Relaxed surfaces of SrMgSn (Pnma)

Miller indices refer to the conventional cell with roughly a = 8.2 Å, b = 4.9 Å, c = 8.8 Å. A slab's termination, or an adsorbate's site, needn't be the most stable one. Unless it was free, the lattice is the bulk crystal's, which may come from another functional.

A (100) slab (8 Mg, 8 Sn and 8 Sr atoms), relaxed in RPBE:
24
Lattice="4.9505 0 0 0 9.0657 0 0 0 31.8536" pbc="T T F"
Sr 1.238 6.255 7.939
Mg 1.238 0.733 9.064
Sn 3.713 8.081 9.257
Sn 1.238 3.59 9.91
Mg 3.713 5.097 10.514
Sr 3.713 1.723 11.61
Sr 1.238 7.32 11.903
Mg 1.238 3.927 12.98
Sn 3.713 5.537 13.632
Sn 1.238 0.98 14.035
Mg 3.713 8.464 14.717
Sr 3.713 2.83 15.803
Sr 1.238 6.236 16.051
Mg 1.238 0.601 17.136
Sn 3.713 8.086 17.818
Sn 1.238 3.529 18.222
Mg 3.713 5.138 18.874
Sr 3.713 1.746 19.951
Sr 1.238 7.342 20.244
Mg 1.238 3.968 21.339
Sn 3.713 5.476 21.944
Sn 1.238 0.985 22.596
Mg 3.713 8.333 22.789
Sr 3.713 2.811 23.915

A (100) slab with H added as an adsorbate (1 H, 16 Mg, 16 Sn and 16 Sr atoms), relaxed in RPBE with the first 24 atoms held:
49
Lattice="-9.901 0 0 -4.9505 -9.0657 0 0 0 31.8536" pbc="T T F"
Sr -8.663 -2.811 6.689
Sr -3.713 -2.811 6.689
Mg -13.614 -8.333 7.814
Mg -8.663 -8.333 7.814
Sn -6.188 -0.985 8.007
Sn -1.238 -0.985 8.007
Sn -8.663 -5.476 8.66
Sn -3.713 -5.476 8.66
Mg -11.139 -3.968 9.264
Mg -6.188 -3.968 9.264
Sr -11.139 -7.342 10.36
Sr -6.188 -7.342 10.36
Sr -8.663 -1.746 10.653
Sr -3.713 -1.746 10.653
Mg -8.663 -5.138 11.73
Mg -3.713 -5.138 11.73
Sn -11.139 -3.529 12.382
Sn -6.188 -3.529 12.382
Sn -13.614 -8.086 12.785
Sn -8.663 -8.086 12.785
Mg -6.188 -0.601 13.467
Mg -1.238 -0.601 13.467
Sr -11.139 -6.236 14.553
Sr -6.188 -6.236 14.553
Sr -8.663 -2.819 14.815
Sr -3.713 -2.809 14.804
Mg -13.614 -8.458 15.925
Mg -8.663 -8.436 15.906
Sn -6.176 -0.963 16.54
Sn -1.249 -0.963 16.54
Sn -3.713 -5.536 16.933
Sn -8.663 -5.502 17.007
Mg -11.166 -3.914 17.654
Mg -6.16 -3.914 17.654
Sr -11.102 -7.311 18.771
Sr -6.224 -7.31 18.771
Sr -8.663 -1.79 18.971
Sr -3.713 -1.667 19.044
Mg -3.713 -5.112 19.98
Mg -8.663 -5.148 20.321
Sn -11.163 -3.586 20.693
Sn -6.163 -3.586 20.692
Sn -13.613 -8.17 21.068
Sn -8.663 -8.005 21.49
Mg -6.169 -0.679 21.549
Mg -1.257 -0.679 21.55
Sr -11.58 -6.175 22.905
Sr -5.747 -6.175 22.905
H -3.713 -5.795 24.105

A (100) slab with H added as an adsorbate (1 H, 16 Mg, 16 Sn and 16 Sr atoms), relaxed in RPBE with the first 24 atoms held:
49
Lattice="-9.901 0 0 -4.9505 -9.0657 0 0 0 31.8536" pbc="T T F"
Sr -8.663 -2.811 6.689
Sr -3.713 -2.811 6.689
Mg -13.614 -8.333 7.814
Mg -8.663 -8.333 7.814
Sn -6.188 -0.985 8.007
Sn -1.238 -0.985 8.007
Sn -8.663 -5.476 8.66
Sn -3.713 -5.476 8.66
Mg -11.139 -3.968 9.264
Mg -6.188 -3.968 9.264
Sr -11.139 -7.342 10.36
Sr -6.188 -7.342 10.36
Sr -8.663 -1.746 10.653
Sr -3.713 -1.746 10.653
Mg -8.663 -5.138 11.73
Mg -3.713 -5.138 11.73
Sn -11.139 -3.529 12.382
Sn -6.188 -3.529 12.382
Sn -13.614 -8.086 12.785
Sn -8.663 -8.086 12.785
Mg -6.188 -0.601 13.467
Mg -1.238 -0.601 13.467
Sr -11.139 -6.236 14.553
Sr -6.188 -6.236 14.553
Sr -8.656 -2.818 14.83
Sr -3.72 -2.818 14.83
Mg -13.605 -8.439 15.911
Mg -8.672 -8.439 15.911
Sn -1.238 -0.975 16.422
Sn -6.188 -0.952 16.586
Sn -8.655 -5.526 16.994
Sn -3.721 -5.526 16.994
Mg -11.139 -3.929 17.669
Mg -6.188 -3.87 17.72
Sr -6.188 -7.382 18.755
Sr -11.139 -7.302 18.783
Sr -8.839 -1.602 19.06
Sr -3.538 -1.602 19.06
H -1.238 -0.564 19.5
Mg -8.65 -5.102 20.12
Mg -3.726 -5.102 20.12
Sn -11.139 -3.629 20.733
Sn -6.188 -3.508 20.736
Mg -1.238 -0.621 21.433
Sn -13.592 -7.996 21.464
Sn -8.685 -7.996 21.464
Mg -6.188 -0.656 21.579
Sr -6.188 -6.2 22.738
Sr -11.139 -6.209 22.782

A (100) slab with H added as an adsorbate (1 H, 16 Mg, 16 Sn and 16 Sr atoms), relaxed in RPBE with the first 24 atoms held:
49
Lattice="-9.901 0 0 -4.9505 -9.0657 0 0 0 31.8536" pbc="T T F"
Sr -8.663 -2.811 6.689
Sr -3.713 -2.811 6.689
Mg -13.614 -8.333 7.814
Mg -8.663 -8.333 7.814
Sn -6.188 -0.985 8.007
Sn -1.238 -0.985 8.007
Sn -8.663 -5.476 8.66
Sn -3.713 -5.476 8.66
Mg -11.139 -3.968 9.264
Mg -6.188 -3.968 9.264
Sr -11.139 -7.342 10.36
Sr -6.188 -7.342 10.36
Sr -8.663 -1.746 10.653
Sr -3.713 -1.746 10.653
Mg -8.663 -5.138 11.73
Mg -3.713 -5.138 11.73
Sn -11.139 -3.529 12.382
Sn -6.188 -3.529 12.382
Sn -13.614 -8.086 12.785
Sn -8.663 -8.086 12.785
Mg -6.188 -0.601 13.467
Mg -1.238 -0.601 13.467
Sr -11.139 -6.236 14.553
Sr -6.188 -6.236 14.553
Sr -8.661 -2.818 14.811
Sr -3.716 -2.818 14.811
Mg -13.613 -8.449 15.911
Mg -8.664 -8.449 15.911
Sn -1.238 -0.969 16.528
Sn -6.188 -0.967 16.553
Sn -8.663 -5.526 16.97
Sn -3.713 -5.526 16.97
Mg -11.139 -3.914 17.633
Mg -6.188 -3.927 17.668
Sr -6.188 -7.334 18.739
Sr -11.139 -7.307 18.79
Sr -8.667 -1.724 19.013
Sr -3.71 -1.724 19.013
Mg -8.659 -5.142 20.138
Mg -3.717 -5.142 20.138
Sn -11.139 -3.595 20.633
Sn -6.188 -3.595 20.719
Sn -13.631 -8.087 21.288
Sn -8.647 -8.087 21.288
Mg -1.238 -0.734 21.538
Mg -6.188 -0.692 21.56
Sr -6.188 -6.297 22.774
Sr -11.139 -6.188 22.998
H -11.139 -5.657 25.13

A (100) slab (16 Mg, 16 Sn and 16 Sr atoms), relaxed in RPBE with the first 24 atoms held:
48
Lattice="-9.901 0 0 -4.9505 -9.0657 0 0 0 31.8536" pbc="T T F"
Sr -8.663 -2.811 6.689
Sr -3.713 -2.811 6.689
Mg -13.614 -8.333 7.814
Mg -8.663 -8.333 7.814
Sn -6.188 -0.985 8.007
Sn -1.238 -0.985 8.007
Sn -8.663 -5.476 8.66
Sn -3.713 -5.476 8.66
Mg -11.139 -3.968 9.264
Mg -6.188 -3.968 9.264
Sr -11.139 -7.342 10.36
Sr -6.188 -7.342 10.36
Sr -8.663 -1.746 10.653
Sr -3.713 -1.746 10.653
Mg -8.663 -5.138 11.73
Mg -3.713 -5.138 11.73
Sn -11.139 -3.529 12.382
Sn -6.188 -3.529 12.382
Sn -13.614 -8.086 12.785
Sn -8.663 -8.086 12.785
Mg -6.188 -0.601 13.467
Mg -1.238 -0.601 13.467
Sr -11.139 -6.236 14.553
Sr -6.188 -6.236 14.553
Sr -8.663 -2.828 14.802
Sr -3.713 -2.828 14.801
Mg -13.614 -8.462 15.886
Mg -8.663 -8.462 15.886
Sn -6.188 -0.979 16.568
Sn -1.238 -0.979 16.568
Sn -8.663 -5.536 16.974
Sn -3.713 -5.536 16.972
Mg -11.139 -3.926 17.622
Mg -6.187 -3.926 17.622
Sr -11.14 -7.319 18.7
Sr -6.186 -7.319 18.7
Sr -8.663 -1.724 18.995
Sr -3.713 -1.724 18.996
Mg -8.663 -5.101 20.089
Mg -3.713 -5.1 20.09
Sn -11.137 -3.591 20.693
Sn -6.188 -3.592 20.693
Sn -13.613 -8.08 21.351
Sn -8.663 -8.081 21.351
Mg -6.188 -0.733 21.538
Mg -1.237 -0.733 21.538
Sr -11.138 -6.257 22.668
Sr -6.189 -6.257 22.668
